Relaxed structures: Fd-3m Ge(100) on I4/mmm Ca4Sb2O(001)

5 cells of Ge(100) on 4 of Ca4Sb2O(001), with [031] along [010]; the film is strained by +4.6% and +4.6% in the plane and −4.1% along its normal. The learned potential PET-MAD placed the film on the substrate, for up to three pairs of terminations. DFT then relaxed up to 6 Å on each side of the interface, with the rest of the substrate held and the rest of the film rigid, and the same atoms of each slab alone.

The interface (Ca48Ge80H10O12Sb24), relaxed in r2SCAN+rVV10:
174
Lattice="9.358 0 0 0 9.358 0 0 0 60.48" pbc="T T F"
Ca 0 0 7.78
Ca 4.679 0 7.78
Ca 0 4.679 7.78
Ca 4.679 4.679 7.78
Sb 2.336 2.341 8.016
Sb 7.015 2.341 8.016
Sb 2.336 7.02 8.016
Sb 7.015 7.02 8.016
O 0 4.677 10.249
O 4.679 4.677 10.249
O 0 9.356 10.249
O 4.679 9.356 10.249
Ca 0.001 2.338 10.306
Ca 4.68 2.338 10.306
Ca 2.338 4.676 10.305
Ca 7.017 4.676 10.305
Ca 0.001 7.017 10.306
Ca 4.68 7.017 10.306
Ca 2.338 9.355 10.305
Ca 7.017 9.355 10.305
Sb 2.339 2.339 12.573
Sb 7.019 2.339 12.573
Sb 2.339 7.019 12.573
Sb 7.019 7.019 12.573
Ca 0 0 12.995
Ca 4.679 0 12.995
Ca 0 4.679 12.995
Ca 4.679 4.679 12.995
Ca 2.339 2.339 15.749
Ca 7.019 2.339 15.749
Ca 2.339 7.019 15.749
Ca 7.019 7.019 15.749
Sb 0 0 16.171
Sb 4.679 0 16.171
Sb 0 4.679 16.171
Sb 4.679 4.679 16.171
Ca 2.339 0 18.436
Ca 7.019 0 18.436
Ca 0 2.339 18.436
O 2.339 2.339 18.436
Ca 4.679 2.339 18.436
O 7.019 2.339 18.436
Ca 2.339 4.679 18.436
Ca 7.019 4.679 18.436
Ca 0 7.019 18.436
O 2.339 7.019 18.436
Ca 4.679 7.019 18.436
O 7.019 7.019 18.436
Sb 0 0 20.7
Sb 4.679 0 20.7
Sb 0 4.679 20.7
Sb 4.679 4.679 20.7
Ca 2.339 2.339 21.122
Ca 7.019 2.339 21.122
Ca 2.339 7.019 21.122
Ca 7.019 7.019 21.122
Ca 0 0 23.876
Ca 4.679 0 23.876
Ca 0 4.679 23.876
Ca 4.679 4.679 23.876
Sb 2.339 2.339 24.298
Sb 7.019 2.339 24.298
Sb 2.339 7.019 24.298
Sb 7.019 7.019 24.298
O 4.673 0.002 26.257
Ca 6.992 0.015 26.534
Ca 4.705 2.313 26.516
Ca 9.339 2.301 26.46
Ca 2.373 4.69 26.524
O 4.676 4.683 26.461
Ca 6.98 4.662 26.492
O 9.356 4.691 26.532
Ca 9.338 7.044 26.539
O 0.022 9.337 26.48
Ca 2.381 9.35 26.538
Ca 4.704 7.055 26.573
Sb 7.044 2.341 28.701
Sb 2.312 2.288 28.787
Ca 9.266 4.575 28.935
Sb 2.416 7.004 28.86
Sb 6.96 7.128 28.902
Ca 0.028 0.089 29.216
Ca 4.754 4.625 29.335
Ca 4.825 0.199 29.698
Ge 7.621 8.633 31.381
Ge 4.644 2.608 31.483
Ge 2.244 1.639 31.56
Ge 0.165 5.205 31.638
Ge 2.459 6.344 31.557
Ge 6.103 0.953 32.7
Ge 2.343 8.619 32.684
Ge 0.596 3.097 32.832
Ge 4.195 4.749 32.754
Ge 8.045 6.724 32.872
Ge 8.014 2.008 34.039
Ge 4.274 0.063 34.13
Ge 6.12 5.732 34.091
Ge 0.501 7.754 34.21
Ge 2.416 3.908 34.289
Ge 8.925 0.228 35.533
Ge 3.374 1.974 35.525
Ge 7.065 3.87 35.464
Ge 1.451 5.832 35.539
Ge 5.204 7.582 35.509
Ge 1.461 1.091 36.88
Ge 5.204 2.963 36.88
Ge 8.947 4.835 36.88
Ge 3.333 6.706 36.88
Ge 7.076 8.578 36.88
Ge 6.14 1.091 38.236
Ge 0.525 2.963 38.236
Ge 4.269 4.835 38.236
Ge 8.012 6.706 38.236
Ge 2.397 8.578 38.236
Ge 4.269 0.155 39.592
Ge 8.012 2.027 39.592
Ge 2.397 3.899 39.592
Ge 6.14 5.77 39.592
Ge 0.525 7.642 39.592
Ge 8.947 0.155 40.948
Ge 3.333 2.027 40.948
Ge 7.076 3.899 40.948
Ge 1.461 5.77 40.948
Ge 5.204 7.642 40.948
Ge 1.461 1.091 42.304
Ge 5.204 2.963 42.304
Ge 8.947 4.835 42.304
Ge 3.333 6.706 42.304
Ge 7.076 8.578 42.304
Ge 6.14 1.091 43.66
Ge 0.525 2.963 43.66
Ge 4.269 4.835 43.66
Ge 8.012 6.706 43.66
Ge 2.397 8.578 43.66
Ge 4.269 0.155 45.016
Ge 8.012 2.027 45.016
Ge 2.397 3.899 45.016
Ge 6.14 5.77 45.016
Ge 0.525 7.642 45.016
Ge 8.947 0.155 46.372
Ge 3.333 2.027 46.372
Ge 7.076 3.899 46.372
Ge 1.461 5.77 46.372
Ge 5.204 7.642 46.372
Ge 1.462 1.091 47.732
Ge 5.205 2.962 47.732
Ge 8.948 4.834 47.732
Ge 3.334 6.705 47.732
Ge 7.077 8.577 47.732
Ge 6.142 1.091 49.099
Ge 0.527 2.962 49.099
Ge 4.27 4.834 49.099
Ge 8.014 6.705 49.099
Ge 2.399 8.577 49.099
Ge 4.271 0.153 50.451
Ge 8.014 2.025 50.451
Ge 2.399 3.897 50.451
Ge 6.142 5.768 50.451
Ge 0.528 7.64 50.451
Ge 8.959 0.158 51.772
Ge 3.345 2.029 51.772
Ge 7.088 3.901 51.772
Ge 1.473 5.772 51.772
Ge 5.216 7.644 51.772
H 0.691 0.702 52.689
H 2.272 1.493 52.714
H 4.434 2.574 52.689
H 6.015 3.365 52.714
H 8.177 4.446 52.689
H 0.4 5.236 52.714
H 2.562 6.317 52.689
H 4.144 7.108 52.714
H 6.305 8.189 52.689
H 7.887 8.979 52.714

The strained slab of Fd-3m Ge(100) alone (Ge80H10), relaxed in r2SCAN+rVV10:
90
Lattice="9.358 0 0 0 9.358 0 0 0 34.56" pbc="T T F"
Ge 0.843 0.807 6.561
Ge 0.278 5.081 6.569
Ge 4.337 2.504 6.912
Ge 2.38 6.209 7.349
Ge 8.06 9.023 7.288
Ge 6.219 1.219 7.965
Ge 0.552 2.944 7.97
Ge 4.317 4.752 7.974
Ge 8.2 6.623 8.008
Ge 2.259 8.636 8.023
Ge 4.283 0.137 9.317
Ge 6.183 5.797 9.328
Ge 8.043 2.149 9.437
Ge 2.409 3.758 9.443
Ge 0.54 7.65 9.566
Ge 5.235 7.637 10.74
Ge 8.949 0.229 10.817
Ge 3.39 1.957 10.814
Ge 7.062 3.956 10.804
Ge 1.495 5.707 10.813
Ge 1.484 1.087 12.166
Ge 5.228 2.958 12.166
Ge 8.971 4.83 12.166
Ge 3.356 6.702 12.166
Ge 7.099 8.573 12.166
Ge 6.163 1.087 13.522
Ge 0.548 2.958 13.522
Ge 4.292 4.83 13.522
Ge 8.035 6.702 13.522
Ge 2.42 8.573 13.522
Ge 4.292 0.151 14.878
Ge 8.035 2.023 14.878
Ge 2.42 3.894 14.878
Ge 6.163 5.766 14.878
Ge 0.548 7.637 14.878
Ge 8.971 0.151 16.234
Ge 3.356 2.023 16.234
Ge 7.099 3.894 16.234
Ge 1.484 5.766 16.234
Ge 5.228 7.637 16.234
Ge 1.484 1.087 17.59
Ge 5.228 2.958 17.59
Ge 8.971 4.83 17.59
Ge 3.356 6.702 17.59
Ge 7.099 8.573 17.59
Ge 6.163 1.087 18.946
Ge 0.548 2.958 18.946
Ge 4.292 4.83 18.946
Ge 8.035 6.702 18.946
Ge 2.42 8.573 18.946
Ge 4.292 0.151 20.302
Ge 8.035 2.023 20.302
Ge 2.42 3.894 20.302
Ge 6.163 5.766 20.302
Ge 0.548 7.637 20.302
Ge 8.971 0.151 21.658
Ge 3.356 2.023 21.658
Ge 7.099 3.894 21.658
Ge 1.484 5.766 21.658
Ge 5.228 7.637 21.658
Ge 1.485 1.086 23.018
Ge 5.228 2.958 23.018
Ge 8.972 4.829 23.018
Ge 3.357 6.701 23.018
Ge 7.1 8.572 23.018
Ge 6.165 1.086 24.386
Ge 0.55 2.958 24.386
Ge 4.293 4.829 24.386
Ge 8.037 6.701 24.386
Ge 2.422 8.572 24.386
Ge 4.294 0.149 25.738
Ge 8.037 2.021 25.738
Ge 2.422 3.892 25.738
Ge 6.166 5.764 25.738
Ge 0.551 7.635 25.738
Ge 8.983 0.153 27.059
Ge 3.368 2.025 27.059
Ge 7.111 3.896 27.059
Ge 1.496 5.768 27.059
Ge 5.239 7.639 27.059
H 0.714 0.698 27.975
H 2.295 1.488 28
H 4.457 2.569 27.975
H 6.038 3.36 28
H 8.2 4.441 27.975
H 0.424 5.232 28
H 2.586 6.313 27.975
H 4.167 7.103 28
H 6.329 8.184 27.975
H 7.91 8.975 28
